Relaxed point defects in SnTi3O8 (P2/m)

Each is one defect in a periodic cell, named by the atoms that it adds and removes. Nearby atoms may have rearranged, and its site needn't be the most stable one. Unless it was free, the lattice is the bulk crystal's, which may come from another functional.

One O vacancy (O63Sn8Ti24, charge +2), loosely relaxed in r2SCAN:
95
Lattice="0.0264 6.0273 -9.2776 -0.0264 6.0273 9.2776 9.2901 6.0273 0.0385" pbc="T T T"
Sn 0.035 6.029 -9.271
O 5.988 9.024 -7.854
Ti 6.924 10.559 -6.914
Ti 2.238 7.535 -6.756
O 3.314 8.988 -6.092
O 7.815 9.045 -6.07
O 7.807 12.047 -6.034
O 0.987 4.555 -5.606
O 0.912 7.533 -5.533
O 5.568 7.533 -5.499
O 5.546 10.546 -5.51
Ti 4.669 6.032 -4.609
Ti 4.667 9.036 -4.612
Sn 9.256 12.035 -4.558
O 3.749 7.533 -3.734
O 3.76 10.534 -3.727
O 8.339 10.507 -3.655
O 8.3 13.56 -3.625
O 1.477 6.023 -3.186
O 6.044 6.032 -3.209
O 1.477 9.043 -3.187
O 6.045 9.033 -3.209
O 6.015 12.046 -3.17
Ti 2.375 4.523 -2.313
Ti 2.384 7.531 -2.299
Ti 6.952 7.533 -2.307
Ti 2.37 10.545 -2.318
Ti 6.963 10.517 -2.349
Ti 6.88 13.561 -2.264
O 3.263 6.03 -1.395
O 7.816 6.033 -1.422
O 3.262 9.035 -1.394
O 7.815 9.032 -1.421
O 7.766 12.047 -1.397
O 3.276 12.061 -1.358
O 7.768 15.072 -1.397
O 0.954 1.505 -0.977
O 0.961 4.519 -0.954
O 0.954 7.533 -0.951
O 0.963 10.547 -0.953
O 5.573 4.607 -0.913
O 5.528 7.532 -0.87
O 5.57 10.46 -0.912
O 5.439 13.562 -0.788
Ti 4.786 3.212 -0.127
Ti 4.784 11.863 -0.131
Sn 0.01 3.009 0.007
Ti 4.618 6.088 0.044
Ti 4.608 8.978 0.043
Sn 9.281 12.05 0.042
Sn 9.281 15.072 0.043
O 3.78 4.502 0.879
O 3.739 7.531 0.916
O 3.782 10.563 0.877
O 8.338 7.533 1.011
O 8.319 10.537 0.995
O 8.316 13.56 0.994
O 8.319 16.583 0.996
O 1.559 2.945 1.41
O 1.5 6.01 1.446
O 6.007 6.035 1.44
O 6.007 9.033 1.439
O 1.501 9.056 1.447
O 1.557 12.118 1.411
O 5.962 12.07 1.424
Ti 2.402 4.519 2.313
Ti 2.356 7.538 2.349
Ti 6.887 7.542 2.342
Ti 2.403 10.556 2.316
Ti 6.868 13.568 2.329
Ti 6.895 10.552 2.359
O 3.256 6.012 3.221
O 7.779 9.047 3.242
O 3.257 9.052 3.22
O 3.289 12.104 3.184
O 7.787 12.05 3.207
O 0.958 4.483 3.67
O 0.968 7.533 3.664
O 5.521 7.533 3.776
O 5.52 10.546 3.768
Sn 0.011 6.027 4.6
Sn 0.011 9.037 4.602
Ti 4.626 6.027 4.664
Ti 4.63 9.041 4.664
Sn 9.228 9.058 4.718
O 3.733 7.532 5.55
O 3.733 10.558 5.55
O 8.312 10.585 5.623
O 8.327 13.559 5.601
O 1.482 6.023 6.078
O 1.483 9.041 6.079
O 5.989 9.048 6.107
Ti 6.938 10.576 6.931
Ti 2.366 7.534 6.98
O 3.249 9.029 7.92

One Ti vacancy (O64Sn8Ti23, charge -4), loosely relaxed in r2SCAN:
95
Lattice="0.0264 6.0273 -9.2776 -0.0264 6.0273 9.2776 9.2901 6.0273 0.0385" pbc="T T T"
O 6.061 9.068 -7.835
Ti 2.466 7.512 -6.978
Ti 6.94 10.528 -6.92
O 7.826 9.064 -6.055
O 7.828 12.055 -6.054
O 3.261 9.075 -5.99
O 0.988 4.523 -5.592
O 0.988 7.533 -5.591
O 5.533 7.544 -5.531
O 5.544 10.562 -5.514
Sn 0.014 3.019 -4.641
Sn 0.014 6.028 -4.641
Ti 4.698 6.027 -4.579
Sn 0.015 9.039 -4.641
Ti 4.658 9.04 -4.621
O 3.773 7.521 -3.729
O 3.784 10.538 -3.713
O 8.329 10.55 -3.652
O 8.33 13.561 -3.652
O 6.057 9.009 -3.254
O 1.49 3.039 -3.189
O 1.49 6.028 -3.188
O 1.491 9.018 -3.188
O 6.02 12.055 -3.198
Ti 2.377 4.497 -2.323
Ti 2.378 7.552 -2.322
Ti 6.91 7.557 -2.257
Ti 2.449 10.599 -2.266
Ti 6.851 10.568 -2.266
Ti 6.852 13.541 -2.267
O 3.228 12.054 -1.472
O 3.257 3.04 -1.408
O 3.257 6.029 -1.407
O 3.256 9.014 -1.407
O 7.862 9.005 -1.444
O 7.796 12.055 -1.408
O 7.862 15.104 -1.442
O 5.609 10.338 -0.963
O 5.61 13.771 -0.963
O 0.993 1.514 -0.929
O 0.962 4.53 -0.943
O 5.555 4.563 -0.898
O 0.96 7.524 -0.942
O 5.556 7.491 -0.899
O 0.994 10.542 -0.93
Sn 0 3.017 -0.002
Ti 4.646 6.028 0.018
Sn 0.001 9.042 -0.002
Ti 4.646 9.152 0.017
Sn 0.017 12.053 -0.009
Sn 9.273 12.053 0.043
Ti 4.648 14.959 0.016
O 3.736 4.564 0.933
O 3.736 7.492 0.933
O 8.332 7.525 0.976
O 3.682 10.34 0.998
O 8.296 10.542 0.965
O 8.297 13.568 0.964
O 3.682 13.772 0.999
O 8.331 16.585 0.978
O 6.035 6.027 1.441
O 6.034 9.015 1.443
O 1.495 12.055 1.441
O 1.43 3.05 1.477
O 1.445 6.028 1.467
O 1.43 9.005 1.477
O 6.06 12.055 1.506
Ti 2.382 4.495 2.29
Ti 2.38 7.554 2.291
Ti 2.439 10.568 2.301
Ti 6.84 10.604 2.299
Ti 6.841 13.506 2.3
Ti 6.915 7.556 2.358
O 7.8 9.018 3.223
O 3.272 12.054 3.232
O 7.81 12.055 3.23
O 3.241 6.028 3.271
O 3.235 9.008 3.287
O 0.96 4.523 3.696
O 0.958 7.532 3.698
O 5.507 10.538 3.748
O 5.519 7.521 3.764
Sn -0.012 6.024 4.637
Ti 4.594 6.027 4.614
Ti 4.631 9.04 4.655
O 3.746 10.561 5.548
O 3.757 7.544 5.565
O 8.305 10.55 5.615
O 8.307 13.559 5.614
O 6.03 9.074 6.025
O 6.025 12.055 6.041
O 1.456 6.027 6.084
Ti 2.425 7.478 7.013
Ti 6.885 10.523 7.02
O 7.819 12.054 7.845

One Sn vacancy (O64Sn7Ti24, charge -4), loosely relaxed in r2SCAN:
95
Lattice="0.0264 6.0273 -9.2776 -0.0264 6.0273 9.2776 9.2901 6.0273 0.0385" pbc="T T T"
O 6.008 9.014 -7.83
Ti 2.354 7.47 -7.001
Ti 7.007 10.57 -7.014
O 7.804 9.014 -6.018
O 3.278 9.057 -6.04
O 7.8 12.055 -6.01
O 0.961 4.524 -5.596
O 0.963 7.532 -5.599
O 5.553 7.52 -5.524
O 5.537 10.543 -5.504
Ti 4.658 6.028 -4.62
Sn 0.013 9.038 -4.64
Ti 4.66 9.098 -4.622
Sn 9.298 12.06 -4.595
O 3.764 7.52 -3.717
O 3.781 10.543 -3.738
O 8.345 10.544 -3.645
O 8.341 13.566 -3.642
O 1.483 6.029 -3.184
O 6.027 6.028 -3.217
O 1.512 9.014 -3.223
O 6.039 9.057 -3.201
O 6.046 12.055 -3.194
Ti 2.397 4.498 -2.312
Ti 2.392 7.549 -2.313
Ti 6.898 10.522 -2.3
Ti 6.899 13.589 -2.299
Ti 6.961 7.472 -2.24
Ti 2.31 10.565 -2.224
O 7.751 6.027 -1.452
O 3.267 6.027 -1.387
O 3.306 9.014 -1.412
O 7.813 9.035 -1.417
O 3.321 12.054 -1.415
O 7.809 12.056 -1.419
O 7.813 15.075 -1.416
O 1.053 1.553 -1.004
O 1.05 10.503 -1.004
O 0.963 4.491 -0.941
O 5.543 4.523 -0.857
O 5.542 7.533 -0.857
O 0.963 7.565 -0.939
O 5.55 10.545 -0.871
O 5.548 13.566 -0.871
Sn 0 2.901 -0.001
Ti 4.644 3.013 0.017
Sn 0 6.028 -0.002
Ti 4.645 6.027 0.024
Ti 4.648 9.041 0.021
Sn -0.001 9.155 0
Ti 4.642 12.055 0.009
O 3.741 4.517 0.908
O 3.741 7.539 0.907
O 3.747 10.551 0.894
O 3.747 13.56 0.893
O 8.239 7.581 1.04
O 8.327 10.519 0.976
O 8.327 13.591 0.976
O 8.238 16.53 1.041
O 5.982 9.069 1.447
O 6.023 12.056 1.424
O 1.478 3.008 1.453
O 1.482 6.028 1.454
O 5.969 6.029 1.451
O 1.477 9.048 1.453
O 1.54 12.053 1.491
Ti 2.392 4.492 2.337
Ti 6.983 7.512 2.264
Ti 2.391 7.558 2.334
Ti 6.898 10.532 2.348
Ti 2.331 10.607 2.28
Ti 6.895 13.58 2.346
O 3.245 6.027 3.23
O 3.252 9.027 3.236
O 7.807 12.054 3.221
O 7.779 9.07 3.26
O 3.263 12.055 3.252
O 0.946 4.518 3.681
O 0.949 7.538 3.678
O 5.51 7.54 3.773
O 5.527 10.563 3.753
Sn -0.006 6.033 4.632
Sn -0.014 9.035 4.636
Ti 4.629 6.028 4.66
Ti 4.635 8.985 4.654
O 3.755 7.54 5.54
O 3.736 10.563 5.561
O 8.33 10.552 5.634
O 8.326 13.559 5.637
O 1.49 6.027 6.046
O 6.013 9.028 6.077
O 1.485 9.068 6.054
Ti 2.279 7.508 7.045
Ti 6.934 10.61 7.036
O 3.28 9.069 7.865

One interstitial O atom (O65Sn8Ti24, charge -2), loosely relaxed in r2SCAN:
97
Lattice="0.0264 6.0273 -9.2776 -0.0264 6.0273 9.2776 9.2901 6.0273 0.0385" pbc="T T T"
Ti 4.622 8.97 -9.192
O 6.195 9.21 -7.949
Ti 2.615 7.532 -7.118
Ti 7.011 10.533 -6.837
O 3.301 9.038 -6.051
O 7.799 9.04 -6.039
O 7.844 12.079 -6.047
O 1.002 4.505 -5.584
O 1.053 7.53 -5.639
O 5.559 10.553 -5.501
O 5.623 7.531 -5.436
Sn 0.06 6.052 -4.673
Sn 0.059 9.007 -4.674
Ti 4.662 6.026 -4.593
Ti 4.675 9.062 -4.601
O 3.757 10.516 -3.77
O 3.782 7.531 -3.721
O 8.356 10.568 -3.659
O 8.354 13.558 -3.655
O 6.042 6.019 -3.184
O 1.502 6.05 -3.194
O 1.502 9.014 -3.194
O 6.042 9.046 -3.185
O 6.045 12.052 -3.196
Ti 2.307 4.506 -2.384
Ti 2.309 10.557 -2.384
Ti 6.916 7.538 -2.276
Ti 6.925 10.564 -2.282
Ti 6.921 13.566 -2.303
Ti 2.448 7.531 -2.239
O 3.389 11.887 -1.53
O 7.807 6.014 -1.405
O 3.28 6.052 -1.381
O 3.28 9.012 -1.382
O 7.807 9.052 -1.403
O 7.817 12.05 -1.408
O 7.817 15.07 -1.408
O 0.864 1.504 -1.054
O 0.971 4.531 -0.938
O 5.549 4.524 -0.877
O 0.961 7.533 -0.926
O 5.553 7.532 -0.876
O 0.972 10.532 -0.94
O 5.548 10.541 -0.875
O 5.558 13.56 -0.894
Sn 0.006 3.012 0.002
Ti 4.684 5.98 -0.005
Ti 4.684 9.084 -0.006
Sn 0.006 12.05 0.001
O 3.13 13.56 0.046
Ti 4.595 12.126 0.085
Sn 9.276 12.063 0.073
Sn 9.275 15.059 0.072
O 3.763 4.49 0.921
O 3.754 7.532 0.934
O 3.764 10.574 0.919
O 8.339 7.531 0.984
O 8.396 10.523 1.035
O 8.283 13.56 1.002
O 8.395 16.597 1.037
O 6.168 11.881 1.33
O 1.512 3.018 1.449
O 6.024 6.051 1.437
O 6.023 9.014 1.436
O 1.513 12.047 1.447
O 1.5 6.017 1.459
O 1.499 9.046 1.458
O 4.608 13.561 1.556
Ti 6.61 13.561 2.195
Ti 2.372 4.512 2.336
Ti 2.437 7.529 2.295
Ti 6.844 7.534 2.308
Ti 2.37 10.549 2.332
Ti 6.986 10.562 2.441
O 3.267 6.025 3.249
O 3.268 9.039 3.247
O 7.819 9.012 3.231
O 3.276 12.054 3.226
O 7.775 12.05 3.24
O 0.974 4.531 3.697
O 0.959 7.534 3.695
O 5.515 7.532 3.778
O 5.534 10.535 3.776
Sn -0.013 6.038 4.649
Sn -0.014 9.032 4.649
Ti 4.602 6.05 4.685
Ti 4.61 9.044 4.672
O 3.729 10.576 5.509
O 3.753 7.533 5.598
O 8.332 10.523 5.617
O 8.306 13.561 5.646
O 1.479 6.017 6.116
O 1.479 9.047 6.117
O 6.019 9.042 6.081
Ti 6.898 10.537 6.994
Ti 2.537 7.531 7.281
O 3.362 9.205 7.747

One interstitial O atom (O65Sn8Ti24, charge -3, atomic moments summing to 0.9 μB), loosely relaxed in r2SCAN:
97
Lattice="0.0264 6.0273 -9.2776 -0.0264 6.0273 9.2776 9.2901 6.0273 0.0385" pbc="T T T"
O 6.184 9.209 -7.935
Ti 2.637 7.534 -7.184
Ti 7.011 10.532 -6.836
O 7.801 9.039 -6.041
O 3.319 9.076 -6.027
O 7.848 12.081 -6.048
O 0.997 4.497 -5.583
O 1.053 7.534 -5.643
O 5.571 10.56 -5.492
O 5.629 7.532 -5.428
Sn 0.072 6.055 -4.681
Sn 0.071 9.017 -4.681
Ti 4.645 6.028 -4.603
Ti 4.661 9.064 -4.613
O 3.763 10.52 -3.756
O 3.785 7.532 -3.714
O 8.363 10.568 -3.665
O 8.365 13.562 -3.66
O 1.507 6.048 -3.196
O 6.048 6.014 -3.182
O 1.507 9.016 -3.196
O 6.05 9.052 -3.183
O 6.05 12.058 -3.195
Ti 2.312 4.507 -2.377
Ti 2.311 10.557 -2.379
Ti 6.896 7.536 -2.284
Ti 6.919 10.566 -2.281
Ti 6.929 13.565 -2.305
Ti 2.449 7.532 -2.238
O 3.384 11.886 -1.523
O 7.811 6.009 -1.407
O 3.278 6.053 -1.385
O 3.278 9.012 -1.385
O 7.811 9.055 -1.408
O 7.827 12.053 -1.406
O 7.826 15.066 -1.404
O 0.857 1.506 -1.062
O 0.965 4.535 -0.943
O 5.555 4.531 -0.878
O 0.958 7.531 -0.93
O 5.556 7.532 -0.881
O 0.964 10.528 -0.943
O 5.555 10.533 -0.879
O 5.568 13.558 -0.893
Sn 0.002 0.003 -0.003
Sn 0.001 3.009 -0.002
Ti 4.682 5.975 0.004
Ti 4.681 9.092 0.004
O 3.109 13.558 0.047
Ti 4.594 12.145 0.084
Sn 9.279 12.06 0.08
Ti 4.593 14.976 0.085
Sn 9.278 15.055 0.08
O 3.76 4.52 0.92
O 3.761 7.532 0.93
O 3.76 10.545 0.921
O 8.328 7.532 0.981
O 8.383 10.523 1.029
O 8.272 13.558 1
O 8.385 16.596 1.029
O 6.157 11.881 1.342
O 1.492 3.048 1.429
O 6.027 6.049 1.439
O 6.026 9.014 1.439
O 1.492 12.017 1.429
O 1.492 6.036 1.46
O 1.492 9.029 1.461
O 4.595 13.558 1.576
Ti 6.606 13.559 2.203
Ti 2.39 4.48 2.332
Ti 2.423 7.529 2.283
Ti 6.847 7.533 2.308
Ti 2.387 10.583 2.331
Ti 6.985 10.561 2.442
O 7.821 9.008 3.229
O 3.293 12.016 3.25
O 7.775 12.052 3.238
O 3.272 6.032 3.257
O 3.27 9.032 3.256
O 0.973 4.54 3.692
O 0.963 7.53 3.701
O 5.519 7.532 3.782
O 5.543 10.529 3.786
Sn -0.01 6.038 4.65
Sn -0.01 9.019 4.65
Ti 4.591 6.051 4.675
Ti 4.6 9.043 4.66
O 3.735 10.573 5.521
O 3.752 7.532 5.608
O 8.333 10.523 5.616
O 8.303 13.557 5.648
O 1.479 6.017 6.121
O 1.479 9.048 6.12
O 6.022 9.034 6.082
Ti 6.889 10.535 6.996
Ti 2.533 7.532 7.281
O 3.358 9.205 7.754

One interstitial Ti atom (O64Sn8Ti25, charge +4), loosely relaxed in r2SCAN:
97
Lattice="0.0264 6.0273 -9.2776 -0.0264 6.0273 9.2776 9.2901 6.0273 0.0385" pbc="T T T"
Ti 2.208 7.602 -6.977
Ti 6.918 10.583 -6.968
O 3.226 9.024 -6.052
O 7.789 9.049 -6
O 7.795 12.054 -6.049
O 3.109 6.029 -5.907
O 5.414 7.364 -5.704
O 0.904 4.502 -5.609
O 0.904 7.554 -5.612
O 5.515 10.552 -5.546
Ti 4.594 9.096 -4.66
Sn 9.289 9.029 -4.562
Sn 9.296 12.057 -4.591
Sn 9.288 15.08 -4.564
Ti 4.565 6.026 -4.26
O 3.757 10.518 -3.758
O 3.778 7.594 -3.67
O 8.336 10.555 -3.641
O 8.333 13.556 -3.641
O 6.055 9.016 -3.276
O 1.523 6.029 -3.205
O 6.026 6.027 -3.173
O 1.495 9.027 -3.191
O 5.988 12.055 -3.215
Ti 6.907 10.54 -2.364
Ti 6.909 13.57 -2.362
Ti 2.343 7.525 -2.266
Ti 6.933 7.572 -2.292
Ti 2.346 10.504 -2.32
Ti 2.364 4.49 -2.245
O 3.276 6.023 -1.407
O 7.749 6.027 -1.398
O 7.775 9.054 -1.428
O 3.245 12.052 -1.441
O 7.74 12.056 -1.412
O 7.776 15.054 -1.427
O 3.211 2.987 -1.339
O 3.214 9.069 -1.338
O 0.93 1.488 -0.992
O 0.93 4.53 -0.978
O 0.934 7.525 -0.975
O 5.495 10.481 -0.955
O 0.931 10.564 -0.994
O 5.493 13.632 -0.956
O 5.508 4.491 -0.86
O 5.506 7.563 -0.859
Ti 4.728 12.058 -0.38
Ti 4.629 6.028 -0.014
Sn 9.244 6.024 0.018
Sn 9.272 9.03 -0.015
Sn 9.252 12.057 0.015
Sn 9.273 15.079 -0.015
Ti 4.647 3.063 0.072
Ti 4.637 8.993 0.064
O 3.751 4.522 0.93
O 3.752 7.531 0.929
O 8.319 7.548 0.995
O 8.363 10.527 0.995
O 8.362 13.584 0.996
O 8.319 16.559 0.996
O 3.865 10.715 1.078
O 3.864 13.394 1.076
O 6.161 12.055 1.278
O 1.482 3.016 1.381
O 1.472 6.027 1.432
O 6.023 6.027 1.419
O 1.483 9.039 1.383
O 6.044 9.057 1.436
O 1.444 12.055 1.43
O 6.044 15.053 1.436
Ti 2.357 4.552 2.342
Ti 2.358 7.499 2.345
Ti 6.887 7.503 2.306
Ti 2.186 10.476 2.305
Ti 4.626 12.056 2.33
Ti 7.057 10.476 2.37
Ti 7.059 13.631 2.372
O 3.219 6.027 3.239
O 3.199 9.058 3.225
O 7.804 12.055 3.226
O 7.761 9.033 3.277
O 5.388 10.722 3.574
O 0.925 4.504 3.664
O 5.488 7.528 3.729
O 0.924 7.55 3.664
Sn 0 6.025 4.639
Ti 4.65 6.023 4.629
Ti 4.573 8.977 4.624
O 3.731 7.563 5.523
O 3.748 10.486 5.605
O 8.312 10.565 5.651
O 8.312 13.543 5.65
O 6.026 9.068 6
O 1.49 6.027 6.058
O 1.468 9.047 6.087
Ti 2.304 7.547 6.943
Ti 6.909 10.512 6.99

One interstitial Ti atom (O64Sn8Ti25, charge +3, atomic moments summing to 0.9 μB), loosely relaxed in r2SCAN:
97
Lattice="0.0264 6.0273 -9.2776 -0.0264 6.0273 9.2776 9.2901 6.0273 0.0385" pbc="T T T"
Ti 2.212 7.595 -6.981
Ti 6.918 10.581 -6.965
O 7.796 12.054 -6.051
O 3.224 9.027 -6.049
O 7.797 9.054 -6.005
O 3.077 6.029 -5.902
O 5.433 7.394 -5.696
O 0.899 4.499 -5.608
O 0.899 7.555 -5.61
O 5.518 10.556 -5.551
Ti 4.606 9.084 -4.671
Sn 9.288 9.027 -4.559
Ti 4.67 12.05 -4.636
Sn 9.292 12.056 -4.594
Sn 9.289 15.08 -4.56
Ti 4.541 6.026 -4.329
O 3.762 10.516 -3.757
O 3.777 7.602 -3.672
O 8.335 10.555 -3.635
O 8.333 13.555 -3.635
O 6.054 9.019 -3.28
O 1.524 6.031 -3.211
O 6.012 6.027 -3.177
O 1.497 9.031 -3.189
O 5.996 12.055 -3.217
Ti 2.372 4.483 -2.259
Ti 2.348 7.526 -2.282
Ti 6.909 7.558 -2.304
Ti 2.37 10.513 -2.307
Ti 6.902 10.534 -2.348
Ti 6.904 13.574 -2.346
O 3.27 6.021 -1.406
O 7.748 6.027 -1.404
O 7.771 9.048 -1.428
O 3.258 12.052 -1.441
O 7.74 12.056 -1.408
O 7.773 15.061 -1.428
O 3.213 2.991 -1.338
O 3.214 9.065 -1.335
O 0.936 1.491 -0.995
O 0.931 4.527 -0.985
O 0.934 7.524 -0.98
O 0.932 10.567 -0.993
O 5.505 4.491 -0.861
O 5.502 7.563 -0.861
O 5.494 10.476 -0.947
O 5.493 13.635 -0.947
Ti 4.742 12.055 -0.297
Ti 4.623 6.029 -0.012
Sn 9.242 6.035 0.01
Sn 9.271 9.025 -0.019
Sn 9.259 12.052 0.017
Sn 9.274 15.08 -0.018
Ti 4.646 3.057 0.072
Ti 4.635 8.999 0.064
O 3.749 4.528 0.934
O 3.749 7.525 0.932
O 8.316 7.548 0.992
O 8.368 10.522 0.993
O 8.369 13.585 0.992
O 8.319 16.564 0.988
O 3.841 10.684 1.074
O 3.84 13.426 1.076
O 6.196 12.055 1.28
O 1.473 3.022 1.387
O 1.47 6.027 1.434
O 6.025 6.027 1.416
O 1.475 9.034 1.388
O 6.044 9.055 1.433
O 1.44 12.054 1.42
O 6.045 15.055 1.433
Ti 2.357 4.55 2.342
Ti 2.358 7.503 2.345
Ti 6.884 7.509 2.309
Ti 2.19 10.485 2.303
Ti 4.624 12.056 2.327
Ti 7.052 10.484 2.369
Ti 7.056 13.623 2.369
O 3.216 6.027 3.242
O 3.198 9.055 3.227
O 7.808 12.055 3.24
O 7.769 9.029 3.274
O 5.409 10.692 3.58
O 0.926 4.506 3.67
O 0.926 7.549 3.668
O 5.49 7.523 3.726
Sn 0.004 6.03 4.647
Ti 4.584 8.989 4.614
O 3.738 7.564 5.521
O 3.747 10.479 5.6
O 8.311 10.566 5.651
O 8.308 13.543 5.652
O 6.027 9.064 5.997
O 1.492 6.027 6.063
O 1.471 9.042 6.086
Ti 2.326 7.533 6.95
Ti 6.886 10.527 6.977

One interstitial Sn atom (O64Sn9Ti24, charge +4), loosely relaxed in r2SCAN:
97
Lattice="0.0264 6.0273 -9.2776 -0.0264 6.0273 9.2776 9.2901 6.0273 0.0385" pbc="T T T"
O 5.885 8.876 -7.713
Sn 2.002 7.533 -7.106
Ti 6.838 10.599 -6.946
O 3.415 8.9 -6.191
O 7.898 9.112 -6.087
O 7.763 12.017 -6.079
O 1.045 4.551 -5.528
O 0.852 7.533 -5.526
O 5.511 10.529 -5.501
O 5.678 7.534 -5.403
Sn 9.22 12.03 -4.59
Ti 4.582 5.944 -4.467
Ti 4.587 9.129 -4.468
O 3.665 10.568 -3.768
O 3.714 7.534 -3.746
O 8.293 10.515 -3.663
O 8.239 13.561 -3.691
O 1.427 6.043 -3.176
O 5.96 6.001 -3.176
O 1.426 9.024 -3.176
O 5.959 9.067 -3.175
O 5.976 12.031 -3.198
Ti 2.294 4.547 -2.304
Ti 2.327 7.533 -2.336
Ti 6.883 7.534 -2.344
Ti 2.294 10.518 -2.304
Ti 6.918 10.567 -2.323
Ti 6.889 13.563 -2.302
O 7.761 6.056 -1.472
O 7.762 9.011 -1.472
O 3.257 12.022 -1.454
O 7.787 12.07 -1.454
O 7.787 15.052 -1.455
O 3.237 6.004 -1.429
O 3.236 9.063 -1.429
O 0.902 4.501 -0.993
O 0.902 10.565 -0.992
O 0.966 1.505 -0.87
O 5.553 4.538 -0.868
O 0.966 7.532 -0.936
O 5.495 7.533 -0.891
O 5.553 10.528 -0.867
O 5.503 13.561 -0.884
Ti 4.621 11.969 -0.181
Sn 9.162 6.012 -0.01
Ti 4.576 6.061 -0.014
Ti 4.577 9.007 -0.013
Sn 9.163 9.055 -0.01
Sn 9.276 12.037 -0.003
Sn 9.276 15.082 -0.004
O 3.575 13.559 0.765
O 3.732 4.506 0.876
O 3.694 7.533 0.874
O 3.732 10.561 0.876
O 8.165 10.592 0.899
O 8.325 13.56 0.936
O 8.166 16.528 0.899
O 8.302 7.534 1.018
O 1.308 3.197 1.414
O 1.449 6.011 1.439
O 5.963 6.04 1.441
O 5.961 9.026 1.441
O 1.449 9.056 1.439
O 1.307 11.869 1.413
O 5.86 12.221 1.566
Ti 2.367 4.604 2.288
Ti 2.367 7.533 2.349
Ti 6.848 7.532 2.319
Ti 2.366 10.463 2.288
Ti 6.813 10.492 2.331
Ti 4.666 13.563 2.319
Ti 7.303 13.559 2.462
O 3.389 12.194 3.089
O 3.243 6.048 3.203
O 3.243 9.018 3.203
O 7.737 9.076 3.199
O 7.873 11.98 3.191
O 0.919 7.533 3.645
O 1.019 4.488 3.75
O 5.506 7.533 3.776
O 5.484 10.565 3.777
Sn 0.027 6.018 4.652
Ti 4.623 6.06 4.667
Sn 0.026 9.048 4.652
Ti 4.628 9.014 4.66
Sn 9.193 9.064 4.687
O 3.702 7.534 5.541
O 3.64 10.527 5.509
O 8.244 13.56 5.542
O 8.267 10.579 5.615
O 1.426 6.059 6.124
O 1.426 9.008 6.123
O 5.95 9.063 6.08
Ti 2.298 7.533 6.975
Ti 6.89 10.531 6.952
O 3.23 9.072 7.824
Ti 4.594 9.126 9.096

One interstitial Sn atom (O64Sn9Ti24, charge +2), loosely relaxed in r2SCAN:
97
Lattice="0.0264 6.0273 -9.2776 -0.0264 6.0273 9.2776 9.2901 6.0273 0.0385" pbc="T T T"
O 6.025 9.09 -7.872
Ti 2.392 7.51 -6.941
Ti 6.931 10.582 -6.906
O 7.765 9.056 -6.055
O 3.271 9.023 -5.998
O 7.801 12.055 -6.014
O 0.99 4.552 -5.562
O 0.989 7.5 -5.56
O 5.516 7.563 -5.509
O 5.521 10.518 -5.524
Ti 4.641 9.098 -4.566
Ti 4.651 12.055 -4.604
Sn 9.28 12.053 -4.548
O 3.743 7.485 -3.767
O 8.33 10.505 -3.652
O 3.769 10.57 -3.716
O 8.332 13.602 -3.651
O 1.549 9.116 -3.3
O 6.01 12.054 -3.263
O 5.989 9.006 -3.184
O 1.299 6.026 -2.947
Ti 2.511 4.455 -2.367
Ti 2.517 7.595 -2.362
Ti 2.341 10.531 -2.294
Ti 6.875 10.538 -2.342
Ti 6.874 13.57 -2.343
Ti 6.909 7.558 -2.24
O 3.365 9.074 -1.478
O 7.717 12.054 -1.526
O 3.253 6.027 -1.399
O 7.772 9.066 -1.358
O 3.259 12.055 -1.384
O 7.771 15.043 -1.357
O 1.144 4.225 -1.018
O 1.14 7.829 -1.023
O 0.971 1.52 -0.932
O 5.536 4.544 -0.879
Sn 0.32 6.026 -0.908
O 5.537 7.51 -0.88
O 0.97 10.535 -0.93
O 5.541 10.578 -0.866
O 5.541 13.53 -0.866
Ti 4.652 15.016 -0.05
Ti 4.68 6.028 -0.013
Ti 4.654 9.094 -0.05
Ti 4.581 12.056 -0.012
Sn 9.258 9.048 0.115
Sn 9.258 15.057 0.115
O 3.79 4.483 0.9
O 3.79 7.571 0.9
O 3.747 10.514 0.905
O 3.747 13.594 0.905
O 8.313 7.511 1.012
O 8.314 16.598 1.012
O 8.274 10.542 1.095
O 8.274 13.564 1.093
O 1.74 6.028 1.301
O 6.003 6.027 1.447
O 5.998 8.993 1.407
O 1.486 12.055 1.447
O 1.471 3.027 1.515
O 1.471 9.026 1.514
O 5.966 12.055 1.478
Sn 9.21 12.054 2.044
Ti 2.59 4.464 2.304
Ti 2.589 7.59 2.302
Ti 6.653 10.455 2.322
Ti 2.368 10.573 2.338
Ti 6.657 13.66 2.326
Ti 6.908 7.507 2.377
O 7.74 9.024 3.225
O 3.27 12.054 3.207
O 3.266 6.027 3.264
O 3.245 9.058 3.28
O 7.712 12.054 3.347
O 0.789 4.675 3.544
O 0.789 7.38 3.543
O 5.494 7.563 3.754
O 5.49 10.518 3.768
Sn -0.007 3.029 4.556
Sn -0.009 9.024 4.554
Ti 4.614 8.983 4.712
Ti 4.69 12.054 4.665
Sn 9.186 12.056 4.943
O 3.718 10.595 5.512
O 3.742 7.511 5.562
O 8.313 10.455 5.69
O 8.312 13.655 5.689
O 1.523 8.967 5.977
O 1.482 6.027 6.115
O 5.964 9.076 6.093
O 6.041 12.055 6.057
Ti 2.318 7.547 6.986
Ti 6.883 10.521 7.039
O 3.338 9.006 7.799
O 7.808 12.054 7.842
Sn -0.024 6.03 9.271
